Relaxed structures from a DFT study of CH3NH2 adsorbed on Al-terminated θ-CuAl2(001)

They can include metastable forms and reference structures, such as a clean host or a free molecule. Learned potentials proposed many of the starting structures, and made any amorphous part.

A slab (Al64CCu24H5N), relaxed in rev-vdW-DF2 with the first 48 atoms held:
95
Lattice="12.0884 0 0 0 12.0884 0 0 0 25" pbc="T T F"
Al 3.979 0.957 6
Al 10.023 0.957 6
Al 0.957 2.065 6
Al 7.001 2.065 6
Al 5.088 3.979 6
Al 11.132 3.979 6
Al 2.065 5.088 6
Al 8.11 5.088 6
Al 3.979 7.001 6
Al 10.023 7.001 6
Al 0.957 8.11 6
Al 7.001 8.11 6
Al 5.088 10.023 6
Al 11.132 10.023 6
Al 2.065 11.132 6
Al 8.11 11.132 6
Cu 0 0 7.218
Cu 6.044 0 7.218
Cu 3.022 3.022 7.218
Cu 9.066 3.022 7.218
Cu 0 6.044 7.218
Cu 6.044 6.044 7.218
Cu 3.022 9.066 7.218
Cu 9.066 9.066 7.218
Al 2.065 0.957 8.435
Al 8.11 0.957 8.435
Al 5.088 2.065 8.435
Al 11.132 2.065 8.435
Al 0.957 3.979 8.435
Al 7.001 3.979 8.435
Al 3.979 5.088 8.435
Al 10.023 5.088 8.435
Al 2.065 7.001 8.435
Al 8.11 7.001 8.435
Al 5.088 8.11 8.435
Al 11.132 8.11 8.435
Al 0.957 10.023 8.435
Al 7.001 10.023 8.435
Al 3.979 11.132 8.435
Al 10.023 11.132 8.435
Cu 0 0 9.653
Cu 6.044 0 9.653
Cu 3.022 3.022 9.653
Cu 9.066 3.022 9.653
Cu 0 6.044 9.653
Cu 6.044 6.044 9.653
Cu 3.022 9.066 9.653
Cu 9.066 9.066 9.653
Al 3.963 0.945 10.808
Al 10.002 0.943 10.802
Al 0.93 2.079 10.81
Al 5.104 3.964 10.807
Al 11.125 3.966 10.825
Al 2.07 5.102 10.819
Al 8.118 5.099 10.813
Al 3.965 6.996 10.821
Al 10.01 6.994 10.816
Al 0.939 8.129 10.814
Al 6.989 8.137 10.814
Al 5.103 10.031 10.828
Al 11.128 10.025 10.836
Al 2.07 11.142 10.817
Al 8.116 11.148 10.809
Al 7.005 2.06 10.867
Cu 6.055 0.033 12.147
Cu 2.987 3.034 12.111
Cu 9.035 3.008 12.148
Cu 12.082 6.044 12.123
Cu 6.032 6.075 12.115
Cu 3.026 9.072 12.126
Cu 9.071 9.069 12.117
Cu 12.079 12.082 12.119
Al 2.079 0.934 13.097
Al 5.06 2.137 13.073
Al 11.13 2.067 13.098
Al 0.889 3.937 13.098
Al 6.937 4.002 13.091
Al 3.947 5.117 13.102
Al 9.983 5.121 13.102
Al 2.092 6.974 13.101
Al 8.132 6.982 13.1
Al 11.162 8.139 13.106
Al 5.144 8.186 13.092
Al 0.929 9.993 13.109
Al 7.015 10.04 13.129
Al 3.944 11.176 13.104
Al 9.925 11.222 13.071
Al 8.077 0.993 13.292
N 7.658 1.281 15.298
H 6.864 1.942 15.328
H 7.303 0.38 15.644
H 9.081 2.754 15.796
H 9.612 1.074 16.073
C 8.765 1.767 16.16
H 8.455 1.844 17.212

A slab (Al64CCu24H5N), relaxed in rev-vdW-DF2 with the first 48 atoms held:
95
Lattice="12.0884 0 0 0 12.0884 0 0 0 25" pbc="T T F"
Al 3.979 0.957 6
Al 10.023 0.957 6
Al 0.957 2.065 6
Al 7.001 2.065 6
Al 5.088 3.979 6
Al 11.132 3.979 6
Al 2.065 5.088 6
Al 8.11 5.088 6
Al 3.979 7.001 6
Al 10.023 7.001 6
Al 0.957 8.11 6
Al 7.001 8.11 6
Al 5.088 10.023 6
Al 11.132 10.023 6
Al 2.065 11.132 6
Al 8.11 11.132 6
Cu 0 0 7.218
Cu 6.044 0 7.218
Cu 3.022 3.022 7.218
Cu 9.066 3.022 7.218
Cu 0 6.044 7.218
Cu 6.044 6.044 7.218
Cu 3.022 9.066 7.218
Cu 9.066 9.066 7.218
Al 2.065 0.957 8.435
Al 8.11 0.957 8.435
Al 5.088 2.065 8.435
Al 11.132 2.065 8.435
Al 0.957 3.979 8.435
Al 7.001 3.979 8.435
Al 3.979 5.088 8.435
Al 10.023 5.088 8.435
Al 2.065 7.001 8.435
Al 8.11 7.001 8.435
Al 5.088 8.11 8.435
Al 11.132 8.11 8.435
Al 0.957 10.023 8.435
Al 7.001 10.023 8.435
Al 3.979 11.132 8.435
Al 10.023 11.132 8.435
Cu 0 0 9.653
Cu 6.044 0 9.653
Cu 3.022 3.022 9.653
Cu 9.066 3.022 9.653
Cu 0 6.044 9.653
Cu 6.044 6.044 9.653
Cu 3.022 9.066 9.653
Cu 9.066 9.066 9.653
Al 9.996 0.945 10.814
Al 0.945 2.074 10.813
Al 6.984 2.072 10.809
Al 5.101 3.958 10.802
Al 11.138 3.966 10.816
Al 2.078 5.081 10.825
Al 8.107 5.084 10.836
Al 3.966 6.974 10.81
Al 10.004 6.983 10.814
Al 0.942 8.114 10.819
Al 6.991 8.114 10.816
Al 5.1 10.007 10.808
Al 11.137 10.009 10.821
Al 2.08 11.148 10.807
Al 8.102 11.147 10.828
Al 3.985 0.961 10.867
Cu 6.011 0.011 12.147
Cu 3.036 2.991 12.148
Cu 9.063 3.026 12.117
Cu 0 6.038 12.123
Cu 6.05 6.035 12.119
Cu 3.01 9.031 12.111
Cu 9.06 9.07 12.126
Cu 12.058 12.077 12.115
Al 2.043 0.892 13.091
Al 8.093 0.97 13.128
Al 11.15 2.087 13.1
Al 0.923 3.938 13.102
Al 6.911 3.881 13.072
Al 3.977 5.085 13.099
Al 9.993 5.118 13.106
Al 2.108 6.932 13.098
Al 8.14 6.973 13.108
Al 5.11 8.123 13.097
Al 11.159 8.136 13.101
Al 0.927 9.991 13.102
Al 6.957 9.989 13.104
Al 3.908 11.103 13.074
Al 9.947 11.188 13.092
Al 5.051 2.033 13.291
H 4.114 0.811 15.327
N 4.766 1.613 15.298
H 5.671 1.27 15.645
H 3.275 3.018 15.793
H 4.947 3.569 16.073
C 4.264 2.714 16.159
H 4.189 2.403 17.21

A slab (Al64CCu24H5N), relaxed in rev-vdW-DF2 with the first 48 atoms held:
95
Lattice="12.0884 0 0 0 12.0884 0 0 0 25" pbc="T T F"
Al 3.979 0.957 6
Al 10.023 0.957 6
Al 0.957 2.065 6
Al 7.001 2.065 6
Al 5.088 3.979 6
Al 11.132 3.979 6
Al 2.065 5.088 6
Al 8.11 5.088 6
Al 3.979 7.001 6
Al 10.023 7.001 6
Al 0.957 8.11 6
Al 7.001 8.11 6
Al 5.088 10.023 6
Al 11.132 10.023 6
Al 2.065 11.132 6
Al 8.11 11.132 6
Cu 0 0 7.218
Cu 6.044 0 7.218
Cu 3.022 3.022 7.218
Cu 9.066 3.022 7.218
Cu 0 6.044 7.218
Cu 6.044 6.044 7.218
Cu 3.022 9.066 7.218
Cu 9.066 9.066 7.218
Al 2.065 0.957 8.435
Al 8.11 0.957 8.435
Al 5.088 2.065 8.435
Al 11.132 2.065 8.435
Al 0.957 3.979 8.435
Al 7.001 3.979 8.435
Al 3.979 5.088 8.435
Al 10.023 5.088 8.435
Al 2.065 7.001 8.435
Al 8.11 7.001 8.435
Al 5.088 8.11 8.435
Al 11.132 8.11 8.435
Al 0.957 10.023 8.435
Al 7.001 10.023 8.435
Al 3.979 11.132 8.435
Al 10.023 11.132 8.435
Cu 0 0 9.653
Cu 6.044 0 9.653
Cu 3.022 3.022 9.653
Cu 9.066 3.022 9.653
Cu 0 6.044 9.653
Cu 6.044 6.044 9.653
Cu 3.022 9.066 9.653
Cu 9.066 9.066 9.653
Al 3.958 0.943 10.802
Al 10.007 0.944 10.808
Al 6.974 2.079 10.81
Al 5.081 3.966 10.825
Al 11.148 3.964 10.807
Al 2.074 5.099 10.813
Al 8.114 5.102 10.819
Al 3.966 6.994 10.816
Al 10.009 6.996 10.821
Al 0.945 8.137 10.814
Al 6.983 8.129 10.814
Al 5.084 10.025 10.836
Al 11.147 10.031 10.828
Al 2.072 11.148 10.809
Al 8.114 11.142 10.817
Al 0.961 2.06 10.867
Cu 0.011 0.033 12.147
Cu 2.991 3.008 12.148
Cu 9.031 3.034 12.111
Cu 6.037 6.044 12.123
Cu 12.077 6.074 12.115
Cu 3.026 9.069 12.117
Cu 9.07 9.072 12.126
Cu 6.035 12.082 12.119
Al 8.123 0.934 13.097
Al 5.086 2.067 13.098
Al 11.104 2.136 13.074
Al 6.933 3.937 13.098
Al 0.893 4.001 13.091
Al 3.938 5.121 13.102
Al 9.991 5.117 13.102
Al 2.087 6.982 13.1
Al 8.136 6.974 13.101
Al 5.118 8.139 13.106
Al 11.188 8.186 13.092
Al 0.97 10.04 13.128
Al 6.973 9.993 13.108
Al 3.881 11.222 13.072
Al 9.988 11.176 13.104
Al 2.033 0.993 13.291
N 1.614 1.278 15.298
H 0.816 1.933 15.328
H 1.266 0.374 15.643
H 3.026 2.761 15.796
H 3.57 1.085 16.07
C 2.718 1.772 16.159
H 2.409 1.845 17.211
